Relaxed structures: Pb(001) on TaN(10−10) (tungsten carbide structure)

The metal film is strained to fit the substrate, and the learned potential PET-MAD placed it. DFT then relaxed the substrate's upper half and the film's two nearest planes, with the rest of the film rigid.

The substrate's slab alone (52 N and 52 Ta atoms), relaxed in r2SCAN+rVV10:
104
Lattice="5.8596 -8.6401 0 8.7895 5.76 0 0 0 29.8622" pbc="T T F"
N 5.835 -5.778 5.5
N 8.764 -5.778 5.5
N 2.905 -2.898 5.5
N 5.835 -2.898 5.5
N 8.764 -2.898 5.5
N 11.694 -2.898 5.5
N 2.905 -0.018 5.5
N 5.835 -0.018 5.5
N 8.764 -0.018 5.5
N 11.694 -0.018 5.5
N 5.835 2.862 5.5
N 8.764 2.862 5.5
N 8.764 5.742 5.5
Ta 7.301 -7.217 5.959
Ta 4.371 -4.337 5.959
Ta 7.301 -4.337 5.959
Ta 10.231 -4.337 5.959
Ta 1.441 -1.457 5.959
Ta 4.371 -1.457 5.959
Ta 7.301 -1.457 5.959
Ta 10.231 -1.457 5.959
Ta 13.161 -1.457 5.959
Ta 4.371 1.423 5.959
Ta 7.301 1.423 5.959
Ta 10.231 1.423 5.959
Ta 7.301 4.303 5.959
Ta 5.86 -5.761 8.303
Ta 8.79 -5.761 8.303
Ta 2.93 -2.881 8.303
Ta 5.86 -2.881 8.303
Ta 8.79 -2.881 8.303
Ta 11.72 -2.881 8.303
Ta 0 -0.001 8.303
Ta 2.93 -0.001 8.303
Ta 5.86 -0.001 8.303
Ta 8.79 -0.001 8.303
Ta 11.72 -0.001 8.303
Ta 5.86 2.879 8.303
Ta 8.79 2.879 8.303
N 7.325 -7.2 9.175
N 4.395 -4.32 9.175
N 7.325 -4.32 9.175
N 10.254 -4.32 9.175
N 1.465 -1.44 9.175
N 4.395 -1.44 9.175
N 7.325 -1.44 9.175
N 10.254 -1.44 9.175
N 13.184 -1.44 9.175
N 4.395 1.44 9.175
N 7.325 1.44 9.175
N 10.254 1.44 9.175
N 7.325 4.32 9.175
Ta 4.395 -5.76 10.866
Ta 7.325 -5.76 10.866
Ta 4.395 -2.88 10.866
Ta 7.325 -2.88 10.866
Ta 10.254 -2.88 10.866
Ta 13.184 -2.88 10.866
Ta 1.465 0 10.866
Ta 4.395 0 10.866
Ta 7.325 0 10.866
Ta 10.254 0 10.866
Ta 4.395 2.88 10.866
Ta 7.325 2.88 10.866
Ta 10.254 2.88 10.866
N 5.86 -7.2 11.704
N 2.93 -4.32 11.704
N 5.86 -4.32 11.704
N 8.79 -4.32 11.704
N 11.72 -4.32 11.704
N 2.93 -1.44 11.704
N 5.86 -1.44 11.704
N 8.79 -1.44 11.704
N 11.72 -1.44 11.704
N 2.93 1.44 11.704
N 5.86 1.44 11.704
N 8.79 1.44 11.704
N 8.79 4.32 11.704
Ta 5.86 -5.761 13.458
Ta 8.79 -5.761 13.458
Ta 2.93 -2.881 13.458
Ta 5.86 -2.881 13.458
Ta 8.79 -2.881 13.458
Ta 11.72 -2.881 13.458
Ta 0 -0.001 13.458
Ta 2.93 -0.001 13.458
Ta 5.86 -0.001 13.458
Ta 8.79 -0.001 13.458
Ta 11.72 -0.001 13.458
Ta 5.86 2.879 13.458
Ta 8.79 2.879 13.458
N 7.325 -7.201 14.061
N 4.395 -4.32 14.061
N 7.325 -4.321 14.061
N 10.255 -4.32 14.061
N 1.465 -1.44 14.061
N 4.395 -1.44 14.061
N 7.325 -1.44 14.061
N 10.255 -1.44 14.061
N 13.184 -1.44 14.061
N 4.395 1.44 14.061
N 7.325 1.44 14.061
N 10.255 1.44 14.061
N 7.325 4.319 14.061

The strained film alone (36 Pb atoms), relaxed in r2SCAN+rVV10:
36
Lattice="5.8596 -8.6401 0 8.7895 5.76 0 0 0 29.8622" pbc="T T F"
Pb 5.056 -5.553 16.368
Pb 7.985 -3.633 16.368
Pb 3.102 -2.673 16.368
Pb 10.915 -1.713 16.368
Pb 6.032 -0.753 16.368
Pb 1.149 0.207 16.368
Pb 8.962 1.167 16.368
Pb 4.079 2.127 16.368
Pb 7.009 4.047 16.368
Pb 7.497 -6.033 18.645
Pb 10.427 -4.113 18.645
Pb 5.544 -3.153 18.645
Pb 13.357 -2.193 18.645
Pb 8.474 -1.233 18.645
Pb 3.591 -0.273 18.645
Pb 11.403 0.687 18.645
Pb 6.52 1.647 18.645
Pb 9.45 3.567 18.645
Pb 5.056 -5.551 21.277
Pb 7.986 -3.631 21.277
Pb 3.103 -2.671 21.277
Pb 10.916 -1.711 21.277
Pb 6.033 -0.751 21.277
Pb 1.15 0.209 21.277
Pb 8.963 1.169 21.277
Pb 4.08 2.129 21.277
Pb 7.01 4.049 21.277
Pb 7.498 -6.031 23.754
Pb 10.428 -4.111 23.754
Pb 5.545 -3.151 23.754
Pb 13.357 -2.191 23.754
Pb 8.474 -1.231 23.754
Pb 3.591 -0.271 23.754
Pb 11.404 0.689 23.754
Pb 6.521 1.649 23.754
Pb 9.451 3.569 23.754
